Relaxed structures from a DFT study of the etch step (*N)SiF3 + HF(g) + HF(g) → *NH + HF(g) + SiF4(g) (HF breaking the last Si-N back bond, with a second HF as the proton's relay; once the site has reacted with 2 HF; the site also has a dative bond) on β-Si3N4(0001) with 6.0 NH2 and 6.0 NH per nm²

They can include metastable forms and reference structures, such as a clean host or a free molecule. Learned potentials proposed many of the starting structures, and made any amorphous part.

A slab (F5H47N68Si45), relaxed in r2SCAN+rVV10 with the first 60 atoms held:
165
Lattice="13.1581 0 0 -6.5791 11.3953 0 0 0 25" pbc="T T F"
H 10.91 0.98 6
H 6.86 1.36 6
H 1.97 1.46 6
H 4.33 4.77 6
H 0.28 5.16 6
H 8.55 5.26 6
H -2.25 8.57 6
H 6.86 8.96 6
H 1.97 9.06 6
H 4.55 1.87 6.36
H -0.66 2.73 6.36
H 9.27 3 6.36
H -2.03 5.66 6.36
H 5.92 6.52 6.36
H 2.69 6.8 6.36
H 4.55 9.46 6.36
H -0.66 10.32 6.36
H -3.89 10.6 6.36
N 8.77 0 7.2
Si 10.49 0.21 7.2
Si 7.73 1.38 7.2
Si 1.52 2.21 7.2
N -0.2 2.39 7.2
N 4.61 2.43 7.2
N 8.75 2.78 7.2
N 2.19 3.8 7.2
Si 3.91 4.01 7.2
Si 1.15 5.18 7.2
Si 8.1 6.01 7.2
N -1.97 6.22 7.2
N 6.38 6.19 7.2
N 2.17 6.58 7.2
N 8.768 7.6 7.2
Si -2.67 7.81 7.2
Si 7.73 8.98 7.2
Si 1.52 9.8 7.2
N -0.2 9.99 7.2
N 4.61 10.02 7.2
N -4.41 10.38 7.2
N 4.39 0 8.65
N 10.98 1.02 8.65
N 1.97 1.37 8.65
N 6.78 1.41 8.65
Si 5.06 1.59 8.65
Si -1.15 2.42 8.65
Si 9.25 3.59 8.65
N -2.19 3.8 8.65
N 4.41 4.82 8.65
N 0.2 5.2 8.65
N 8.55 5.17 8.65
Si -1.52 5.39 8.65
Si 5.43 6.22 8.65
Si 2.67 7.38 8.65
N 4.39 7.6 8.65
N -2.17 8.62 8.65
N 1.97 8.97 8.65
N 6.78 9 8.65
Si 5.06 9.19 8.65
Si -1.15 10.02 8.65
Si -3.91 11.18 8.65
N 8.77 0.007 10.121
Si 10.49 0.205 10.108
Si 7.737 1.395 10.103
Si 1.501 2.207 10.094
N -0.221 2.405 10.099
N 4.634 2.42 10.102
N 8.756 2.798 10.1
Si 3.92 3.997 10.113
Si 1.159 5.18 10.11
Si 8.088 6.002 10.107
N -1.939 6.219 10.097
N 6.358 6.178 10.094
N 2.177 6.585 10.095
N -4.38 7.587 10.12
Si -2.661 7.8 10.104
Si 7.744 8.975 10.098
Si 1.509 9.813 10.101
N -0.215 9.988 10.097
N 4.621 10.017 10.092
N -4.38 10.363 10.089
N 2.2 3.798 10.176
N 1.998 1.323 11.448
Si 5.417 6.229 11.549
Si 2.673 7.419 11.538
Si 5.092 9.195 11.549
N 10.985 1.002 11.565
N 6.798 1.426 11.564
Si 5.078 1.571 11.554
Si -1.176 2.414 11.554
Si 9.244 3.614 11.556
N -2.196 3.806 11.629
N 4.401 4.806 11.592
N 0.231 5.176 11.586
N 8.527 5.183 11.566
Si -1.502 5.38 11.551
N 4.388 7.61 11.631
N -2.165 8.598 11.557
N 1.963 8.984 11.55
N 6.807 9.007 11.55
Si -1.145 9.989 11.567
Si -3.893 11.165 11.551
N -2.172 11.379 11.672
H 2.137 1.926 12.246
N 4.523 2.44 12.936
N 8.758 2.727 12.937
N -2.028 6.254 12.917
N 6.421 6.267 12.923
N 2.182 6.523 12.898
N -0.139 9.973 12.95
N 4.602 10.054 12.935
N -4.432 10.344 12.944
Si 10.484 0.211 13.046
Si 7.738 1.358 13.021
N -0.214 2.45 12.985
Si 1.152 5.185 13.049
Si 8.113 6.026 13.04
Si -2.683 7.833 13.024
Si 7.727 8.969 13.028
Si 1.558 9.799 13.033
N 8.775 0.001 13.14
H 0.217 1.545 13.143
Si 3.965 4.044 13.073
N -4.377 7.607 13.16
N 2.257 3.908 13.535
H 6.129 7.012 13.564
H 4.237 9.418 13.64
H 4.317 1.789 13.685
H 9.368 2.926 13.721
H -2.275 5.607 13.662
H 2.753 6.697 13.718
H -3.782 10.427 13.719
H -0.503 10.61 13.655
H -0.831 2.661 13.766
H 5.535 5.288 14.281
H -0.356 6.33 14.346
N 6.756 1.295 14.442
N -2.226 8.682 14.448
N 6.733 8.838 14.429
N 2.145 9.032 14.449
F 1.922 1.303 14.458
N 4.644 4.838 14.499
N 8.391 5.226 14.53
N 0.12 5.438 14.475
N 10.989 0.821 14.571
H 8.016 4.289 14.592
H -1.255 8.888 14.627
H 6.172 2.085 14.672
H 6.096 9.581 14.67
H 11.968 0.732 14.807
Si 1.972 2.845 14.809
H -0.93 4.623 14.761
H 1.912 8.112 14.784
F -1.869 4.087 14.923
H 10.64 1.679 14.973
H 9.301 5.229 14.971
H 4.789 4.163 15.243
H 3.677 5.663 15.183
H 7.191 8.458 15.246
H 2.427 9.64 15.204
H 7.234 0.955 15.265
H 0.726 5.523 15.291
H -2.723 8.428 15.29
F 0.727 3.119 15.727
F 2.9 6.167 15.66
F 3.22 2.864 15.801

A slab (F5H47N68Si45), relaxed in r2SCAN+rVV10 with the first 60 atoms held:
165
Lattice="13.1581 0 0 -6.5791 11.3953 0 0 0 25" pbc="T T F"
H 10.91 0.98 6
H 6.86 1.36 6
H 1.97 1.46 6
H 4.33 4.77 6
H 0.28 5.16 6
H 8.55 5.26 6
H -2.25 8.57 6
H 6.86 8.96 6
H 1.97 9.06 6
H 4.55 1.87 6.36
H -0.66 2.73 6.36
H 9.27 3 6.36
H -2.03 5.66 6.36
H 5.92 6.52 6.36
H 2.69 6.8 6.36
H 4.55 9.46 6.36
H -0.66 10.32 6.36
H -3.89 10.6 6.36
N 8.77 0 7.2
Si 10.49 0.21 7.2
Si 7.73 1.38 7.2
Si 1.52 2.21 7.2
N -0.2 2.39 7.2
N 4.61 2.43 7.2
N 8.75 2.78 7.2
N 2.19 3.8 7.2
Si 3.91 4.01 7.2
Si 1.15 5.18 7.2
Si 8.1 6.01 7.2
N -1.97 6.22 7.2
N 6.38 6.19 7.2
N 2.17 6.58 7.2
N 8.768 7.6 7.2
Si -2.67 7.81 7.2
Si 7.73 8.98 7.2
Si 1.52 9.8 7.2
N -0.2 9.99 7.2
N 4.61 10.02 7.2
N -4.41 10.38 7.2
N 4.39 0 8.65
N 10.98 1.02 8.65
N 1.97 1.37 8.65
N 6.78 1.41 8.65
Si 5.06 1.59 8.65
Si -1.15 2.42 8.65
Si 9.25 3.59 8.65
N -2.19 3.8 8.65
N 4.41 4.82 8.65
N 0.2 5.2 8.65
N 8.55 5.17 8.65
Si -1.52 5.39 8.65
Si 5.43 6.22 8.65
Si 2.67 7.38 8.65
N 4.39 7.6 8.65
N -2.17 8.62 8.65
N 1.97 8.97 8.65
N 6.78 9 8.65
Si 5.06 9.19 8.65
Si -1.15 10.02 8.65
Si -3.91 11.18 8.65
N 8.769 0.006 10.122
Si 10.487 0.201 10.103
Si 7.737 1.394 10.103
Si 1.504 2.212 10.09
N -0.222 2.402 10.101
N 4.633 2.425 10.1
N 8.763 2.795 10.099
Si 3.915 4 10.11
Si 1.158 5.187 10.112
Si 8.089 6.001 10.102
N -1.941 6.213 10.101
N 6.36 6.173 10.094
N 2.175 6.592 10.1
N 8.777 7.584 10.117
Si -2.663 7.797 10.103
Si 7.742 8.974 10.105
Si 1.509 9.811 10.107
N -0.216 9.99 10.096
N 4.622 10.018 10.096
N -4.386 10.366 10.088
N 2.197 3.802 10.169
N 2.008 1.337 11.446
Si 5.416 6.226 11.545
Si 2.673 7.427 11.546
N -2.178 8.606 11.55
Si 5.099 9.189 11.549
Si -3.891 11.173 11.545
N 10.976 1.001 11.563
N 6.795 1.429 11.561
Si 5.076 1.582 11.554
Si -1.171 2.407 11.554
Si 9.244 3.602 11.562
N 4.385 4.815 11.583
N 0.235 5.181 11.588
N 8.536 5.174 11.555
Si -1.498 5.385 11.565
N 4.391 7.608 11.621
N 1.964 8.993 11.561
N 6.811 9.004 11.559
Si -1.154 9.995 11.559
N -2.191 3.8 11.668
N -2.173 11.39 11.664
H 2.204 1.948 12.227
N 4.53 2.466 12.932
N 8.739 2.728 12.947
N 6.436 6.238 12.908
N -2.033 6.267 12.924
N 2.181 6.544 12.918
N -0.156 9.962 12.936
N 4.589 10.052 12.933
N -4.431 10.363 12.936
Si 10.464 0.202 13.022
Si 7.719 1.353 13.025
N -0.202 2.392 12.985
Si 8.127 6.029 13.007
Si -2.692 7.851 13.025
H 0.302 1.511 13.061
Si 3.955 4.065 13.069
Si 1.149 5.209 13.063
N -4.39 7.61 13.149
Si 7.735 8.99 13.054
Si 1.533 9.794 13.056
N 2.187 11.391 13.154
N 2.256 3.925 13.545
H -2.455 5.647 13.616
H 6.016 6.802 13.64
H 4.355 1.823 13.697
H 9.468 2.734 13.654
H 2.76 6.745 13.728
H 4.425 9.413 13.704
H -3.817 10.489 13.733
H -0.56 10.518 13.684
H -0.849 2.456 13.765
H -0.481 6.242 14.3
N 6.738 1.286 14.443
N 8.663 5.205 14.428
N 10.888 1.028 14.498
F 2.021 1.329 14.465
H 5.658 4.799 14.504
N 4.645 4.875 14.485
N 0.186 5.497 14.494
N -2.251 8.698 14.451
H 8.359 4.258 14.594
N 1.912 9.065 14.551
N 6.924 9.108 14.555
H 6.2 2.085 14.737
H 4.499 6.277 14.725
H -1.287 8.821 14.718
H 6.39 9.956 14.678
Si 1.941 2.869 14.818
H 1.699 8.11 14.791
H 11.811 0.904 14.892
H -0.347 4.719 14.86
F 4.54 7.31 14.874
H 6.386 8.343 14.941
H 2.7 9.375 15.097
H 7.14 0.803 15.233
H 10.205 0.879 15.23
H -2.854 8.561 15.249
H 4.257 4.489 15.341
H 8.652 5.759 15.274
H 1.261 5.858 15.514
F 0.601 3.037 15.637
F 3.085 2.975 15.919
F 2.08 6.061 16.05

A slab (F5H47N68Si45), relaxed in r2SCAN+rVV10 with the first 60 atoms held:
165
Lattice="13.1581 0 0 -6.5791 11.3953 0 0 0 25" pbc="T T F"
H 10.91 0.98 6
H 6.86 1.36 6
H 1.97 1.46 6
H 4.33 4.77 6
H 0.28 5.16 6
H 8.55 5.26 6
H -2.25 8.57 6
H 6.86 8.96 6
H 1.97 9.06 6
H 4.55 1.87 6.36
H -0.66 2.73 6.36
H 9.27 3 6.36
H -2.03 5.66 6.36
H 5.92 6.52 6.36
H 2.69 6.8 6.36
H 4.55 9.46 6.36
H -0.66 10.32 6.36
H -3.89 10.6 6.36
N 8.77 0 7.2
Si 10.49 0.21 7.2
Si 7.73 1.38 7.2
Si 1.52 2.21 7.2
N -0.2 2.39 7.2
N 4.61 2.43 7.2
N 8.75 2.78 7.2
N 2.19 3.8 7.2
Si 3.91 4.01 7.2
Si 1.15 5.18 7.2
Si 8.1 6.01 7.2
N -1.97 6.22 7.2
N 6.38 6.19 7.2
N 2.17 6.58 7.2
N 8.768 7.6 7.2
Si -2.67 7.81 7.2
Si 7.73 8.98 7.2
Si 1.52 9.8 7.2
N -0.2 9.99 7.2
N 4.61 10.02 7.2
N -4.41 10.38 7.2
N 4.39 0 8.65
N 10.98 1.02 8.65
N 1.97 1.37 8.65
N 6.78 1.41 8.65
Si 5.06 1.59 8.65
Si -1.15 2.42 8.65
Si 9.25 3.59 8.65
N -2.19 3.8 8.65
N 4.41 4.82 8.65
N 0.2 5.2 8.65
N 8.55 5.17 8.65
Si -1.52 5.39 8.65
Si 5.43 6.22 8.65
Si 2.67 7.38 8.65
N 4.39 7.6 8.65
N -2.17 8.62 8.65
N 1.97 8.97 8.65
N 6.78 9 8.65
Si 5.06 9.19 8.65
Si -1.15 10.02 8.65
Si -3.91 11.18 8.65
N 8.769 0.006 10.119
Si 10.486 0.202 10.102
Si 7.737 1.394 10.103
Si 1.503 2.212 10.091
N -0.222 2.403 10.101
N 4.633 2.425 10.101
N 8.762 2.795 10.099
Si 3.916 3.999 10.108
Si 1.158 5.185 10.111
Si 8.09 6.001 10.102
N -1.939 6.214 10.102
N 6.362 6.174 10.093
N 2.174 6.59 10.098
N -4.38 7.585 10.117
Si -2.661 7.798 10.104
Si 7.743 8.974 10.105
Si 1.508 9.81 10.105
N -0.216 9.99 10.097
N 4.622 10.018 10.096
N -4.385 10.367 10.089
N 2.197 3.8 10.168
N 2.006 1.337 11.447
Si 5.417 6.226 11.543
Si 2.672 7.423 11.544
Si 5.097 9.186 11.548
Si -3.891 11.174 11.547
N 10.975 1.003 11.561
N 6.796 1.427 11.561
Si 5.078 1.585 11.557
Si -1.174 2.408 11.553
Si 9.243 3.601 11.563
N 4.387 4.815 11.58
N 0.235 5.176 11.587
N 8.535 5.173 11.555
Si -1.497 5.385 11.566
N 4.391 7.606 11.616
N -2.174 8.607 11.551
N 1.964 8.99 11.557
N 6.81 9 11.56
Si -1.153 9.997 11.563
N -2.193 3.801 11.666
N -2.173 11.392 11.669
H 2.196 1.948 12.23
N 4.544 2.475 12.939
N 8.738 2.729 12.949
N 6.435 6.237 12.909
N -2.027 6.268 12.927
N 2.187 6.531 12.911
N -0.156 9.968 12.945
N 4.589 10.052 12.929
N -4.43 10.361 12.937
Si 10.467 0.203 13.022
Si 7.723 1.35 13.024
N -0.211 2.401 12.987
Si 8.127 6.027 13.008
Si -2.692 7.849 13.025
H 0.295 1.523 13.075
Si 3.953 4.07 13.065
Si 1.151 5.201 13.06
N -4.389 7.607 13.145
Si 7.736 8.987 13.052
Si 1.535 9.793 13.051
N 2.191 11.389 13.14
N 2.256 3.912 13.536
H -2.445 5.649 13.621
H 6.014 6.801 13.64
H 4.373 1.834 13.707
H 9.469 2.729 13.655
H 2.736 6.763 13.733
H 4.536 9.444 13.739
H -3.806 10.475 13.728
H -0.542 10.566 13.67
H -0.857 2.477 13.767
H -0.448 6.258 14.322
N 6.745 1.269 14.444
N 8.662 5.206 14.43
N 10.884 1.025 14.5
F 1.989 1.316 14.453
H 5.639 4.807 14.524
N 4.628 4.901 14.484
N 0.203 5.496 14.501
N -2.262 8.701 14.45
H 8.364 4.257 14.597
N 1.853 9.032 14.552
N 6.925 9.105 14.555
H 4.478 6.26 14.685
H 1.376 8.159 14.732
H -1.305 8.884 14.702
H 6.469 9.99 14.724
H 6.212 2.067 14.75
Si 1.958 2.857 14.816
F 4.493 7.323 14.837
H 11.816 0.921 14.88
H -0.349 4.726 14.856
H 6.347 8.367 14.933
H 2.789 8.942 14.922
H 7.164 0.787 15.228
H 10.218 0.826 15.236
H 4.216 4.532 15.338
H 8.653 5.761 15.274
H -2.857 8.563 15.254
H 1.311 5.716 15.55
F 0.636 3.047 15.657
F 3.142 2.917 15.878
F 2.136 5.751 16.107

A slab (F5H47N68Si45), relaxed in r2SCAN+rVV10 with the first 60 atoms held:
165
Lattice="13.1581 0 0 -6.5791 11.3953 0 0 0 25" pbc="T T F"
H 10.91 0.98 6
H 6.86 1.36 6
H 1.97 1.46 6
H 4.33 4.77 6
H 0.28 5.16 6
H 8.55 5.26 6
H -2.25 8.57 6
H 6.86 8.96 6
H 1.97 9.06 6
H 4.55 1.87 6.36
H -0.66 2.73 6.36
H 9.27 3 6.36
H -2.03 5.66 6.36
H 5.92 6.52 6.36
H 2.69 6.8 6.36
H 4.55 9.46 6.36
H -0.66 10.32 6.36
H -3.89 10.6 6.36
N 8.77 0 7.2
Si 10.49 0.21 7.2
Si 7.73 1.38 7.2
Si 1.52 2.21 7.2
N -0.2 2.39 7.2
N 4.61 2.43 7.2
N 8.75 2.78 7.2
N 2.19 3.8 7.2
Si 3.91 4.01 7.2
Si 1.15 5.18 7.2
Si 8.1 6.01 7.2
N -1.97 6.22 7.2
N 6.38 6.19 7.2
N 2.17 6.58 7.2
N 8.768 7.6 7.2
Si -2.67 7.81 7.2
Si 7.73 8.98 7.2
Si 1.52 9.8 7.2
N -0.2 9.99 7.2
N 4.61 10.02 7.2
N -4.41 10.38 7.2
N 4.39 0 8.65
N 10.98 1.02 8.65
N 1.97 1.37 8.65
N 6.78 1.41 8.65
Si 5.06 1.59 8.65
Si -1.15 2.42 8.65
Si 9.25 3.59 8.65
N -2.19 3.8 8.65
N 4.41 4.82 8.65
N 0.2 5.2 8.65
N 8.55 5.17 8.65
Si -1.52 5.39 8.65
Si 5.43 6.22 8.65
Si 2.67 7.38 8.65
N 4.39 7.6 8.65
N -2.17 8.62 8.65
N 1.97 8.97 8.65
N 6.78 9 8.65
Si 5.06 9.19 8.65
Si -1.15 10.02 8.65
Si -3.91 11.18 8.65
N 8.769 0.006 10.123
Si 10.487 0.201 10.103
Si 7.737 1.395 10.103
Si 1.504 2.213 10.09
N -0.222 2.402 10.1
N 4.633 2.425 10.099
N 8.763 2.795 10.099
Si 3.915 4 10.11
Si 1.158 5.188 10.112
Si 8.089 6.001 10.102
N -1.94 6.213 10.101
N 6.36 6.173 10.094
N 2.175 6.592 10.1
N 8.776 7.584 10.118
Si -2.663 7.797 10.103
Si 7.742 8.974 10.105
Si 1.508 9.81 10.107
N -0.216 9.989 10.095
N 4.623 10.018 10.096
N -4.386 10.366 10.088
N 2.197 3.802 10.169
N 2.009 1.337 11.445
Si 5.416 6.226 11.545
Si 2.673 7.427 11.546
Si -3.89 11.173 11.544
N 10.976 1.001 11.564
N 6.794 1.429 11.56
Si 5.076 1.58 11.552
Si -1.17 2.406 11.554
Si 9.244 3.602 11.562
N 4.384 4.815 11.584
N 0.235 5.182 11.588
N 8.537 5.174 11.555
Si -1.498 5.385 11.565
N 4.391 7.608 11.621
N -2.178 8.606 11.55
N 1.964 8.993 11.561
N 6.811 9.005 11.56
Si 5.098 9.189 11.55
Si -1.154 9.994 11.559
N -2.19 3.8 11.668
N -2.172 11.389 11.662
H 2.208 1.947 12.226
N 4.524 2.463 12.929
N 8.738 2.729 12.947
N 6.435 6.238 12.908
N -2.036 6.266 12.924
N 2.18 6.547 12.919
N -0.155 9.962 12.936
N 4.589 10.052 12.934
N -4.432 10.364 12.934
Si 10.463 0.202 13.022
Si 7.718 1.353 13.025
N -0.199 2.388 12.984
Si 8.127 6.03 13.007
Si -2.693 7.851 13.026
H 0.303 1.507 13.056
Si 3.955 4.064 13.069
Si 1.148 5.212 13.064
Si 7.734 8.992 13.054
Si 1.534 9.792 13.057
N -4.391 7.611 13.152
N 2.185 11.392 13.156
N 2.255 3.929 13.549
H -2.461 5.646 13.613
H 6.016 6.805 13.638
H 4.353 1.821 13.694
H 9.469 2.734 13.654
H 2.757 6.749 13.73
H 4.385 9.408 13.693
H -3.825 10.497 13.735
H -0.561 10.516 13.684
H -0.847 2.449 13.764
H -0.498 6.231 14.288
N 6.734 1.29 14.441
N 8.662 5.206 14.428
N 10.889 1.03 14.497
F 2.027 1.331 14.469
H 5.667 4.797 14.492
N 4.653 4.863 14.485
N 0.181 5.498 14.492
N -2.249 8.698 14.451
N 1.948 9.07 14.543
H 8.359 4.258 14.594
N 6.924 9.107 14.556
H 6.196 2.091 14.731
H 4.507 6.275 14.739
H -1.285 8.816 14.718
H 6.348 9.931 14.661
Si 1.935 2.87 14.818
H 1.776 8.119 14.829
H 11.81 0.897 14.892
H -0.34 4.716 14.868
F 4.561 7.301 14.89
H 6.419 8.327 14.953
H 2.648 9.484 15.136
H 7.133 0.81 15.234
H 10.204 0.892 15.228
H -2.854 8.564 15.249
H 4.278 4.464 15.341
H 8.654 5.759 15.274
H 1.231 5.929 15.497
F 0.592 3.036 15.633
F 3.071 2.987 15.929
F 2.033 6.207 16.029

A slab (H46N68Si44), relaxed in r2SCAN+rVV10 with the first 60 atoms held:
158
Lattice="13.1581 0 0 -6.5791 11.3953 0 0 0 25" pbc="T T F"
H 10.91 0.98 6
H 6.86 1.36 6
H 1.97 1.46 6
H 4.33 4.77 6
H 0.28 5.16 6
H 8.55 5.26 6
H -2.25 8.57 6
H 6.86 8.96 6
H 1.97 9.06 6
H 4.55 1.87 6.36
H -0.66 2.73 6.36
H 9.27 3 6.36
H -2.03 5.66 6.36
H 5.92 6.52 6.36
H 2.69 6.8 6.36
H 4.55 9.46 6.36
H -0.66 10.32 6.36
H -3.89 10.6 6.36
N 8.77 0 7.2
Si 10.49 0.21 7.2
Si 7.73 1.38 7.2
Si 1.52 2.21 7.2
N -0.2 2.39 7.2
N 4.61 2.43 7.2
N 8.75 2.78 7.2
N 2.19 3.8 7.2
Si 3.91 4.01 7.2
Si 1.15 5.18 7.2
Si 8.1 6.01 7.2
N -1.97 6.22 7.2
N 6.38 6.19 7.2
N 2.17 6.58 7.2
N 8.768 7.6 7.2
Si -2.67 7.81 7.2
Si 7.73 8.98 7.2
Si 1.52 9.8 7.2
N -0.2 9.99 7.2
N 4.61 10.02 7.2
N -4.41 10.38 7.2
N 4.39 0 8.65
N 10.98 1.02 8.65
N 1.97 1.37 8.65
N 6.78 1.41 8.65
Si 5.06 1.59 8.65
Si -1.15 2.42 8.65
Si 9.25 3.59 8.65
N -2.19 3.8 8.65
N 4.41 4.82 8.65
N 0.2 5.2 8.65
N 8.55 5.17 8.65
Si -1.52 5.39 8.65
Si 5.43 6.22 8.65
Si 2.67 7.38 8.65
N 4.39 7.6 8.65
N -2.17 8.62 8.65
N 1.97 8.97 8.65
N 6.78 9 8.65
Si 5.06 9.19 8.65
Si -1.15 10.02 8.65
Si -3.91 11.18 8.65
N 8.769 0.006 10.125
Si 10.489 0.203 10.103
Si 7.739 1.397 10.101
Si 1.502 2.215 10.091
N -0.223 2.391 10.103
N 4.63 2.419 10.096
N 8.761 2.799 10.1
Si 3.921 4.002 10.115
Si 1.159 5.186 10.113
Si 8.087 6.003 10.104
N -1.953 6.212 10.1
N 6.362 6.19 10.096
N 2.181 6.59 10.098
N 8.774 7.59 10.132
Si -2.663 7.795 10.103
Si 7.737 8.978 10.103
Si 1.51 9.812 10.098
N -0.213 9.983 10.094
N 4.619 10.014 10.096
N -4.391 10.368 10.091
N 2.199 3.802 10.155
N 2.032 1.342 11.451
Si 5.078 1.568 11.542
Si 2.674 7.416 11.546
N 1.961 8.984 11.55
Si -3.886 11.169 11.546
N 10.975 1.004 11.557
N 6.796 1.419 11.556
Si -1.166 2.403 11.575
Si 9.252 3.605 11.563
N 4.423 4.801 11.581
N 0.227 5.216 11.58
N 8.538 5.18 11.56
Si -1.498 5.387 11.565
Si 5.422 6.215 11.558
N 4.392 7.606 11.648
N -2.166 8.597 11.557
N 6.802 9.03 11.562
Si 5.081 9.197 11.56
Si -1.148 9.989 11.557
N -2.184 3.801 11.665
N -2.17 11.373 11.655
H 2.431 1.981 12.13
N 4.507 2.426 12.905
N 8.748 2.731 12.943
N -2.029 6.254 12.94
N 6.438 6.257 12.929
N 2.173 6.562 12.938
N -0.151 9.988 12.945
N 4.564 10.063 12.94
Si 10.465 0.237 13.029
Si 7.721 1.367 13.018
H 0.578 1.73 12.986
N -0.246 2.311 13.002
Si 8.128 6.032 13.014
Si -2.678 7.835 13.025
Si 7.729 8.993 13.031
Si 1.543 9.803 13.018
N -4.416 10.371 12.965
Si 3.973 4.039 13.08
Si 1.145 5.203 13.057
N -4.381 7.624 13.185
N 2.178 11.393 13.176
N 2.278 3.956 13.368
H 9.504 2.667 13.627
H -0.223 3.1 13.636
H -2.476 5.621 13.605
H 2.907 6.584 13.638
H 6.11 6.955 13.597
H 4.179 9.427 13.637
H -0.512 10.645 13.633
H 4.389 1.821 13.708
H 1.933 3.078 13.72
H -3.688 10.351 13.675
N 6.715 1.332 14.433
N 0.111 5.106 14.431
N 8.683 5.196 14.422
N -2.23 8.725 14.438
N 6.72 8.899 14.436
N 2.103 8.983 14.44
N 10.829 1.121 14.464
H 8.389 4.237 14.542
N 4.606 4.732 14.511
H 5.517 5.158 14.543
H -0.648 5.764 14.516
H 11.774 1.448 14.596
H 6.198 2.176 14.643
H 1.723 8.064 14.614
H -1.245 8.887 14.592
H 6.089 9.674 14.583
H 3.987 5.027 15.246
H 10.406 0.767 15.31
H 7.22 1.031 15.257
H 0.576 4.937 15.312
H 8.608 5.719 15.283
H -2.685 8.406 15.283
H 7.236 8.694 15.281
H 2.063 9.553 15.274
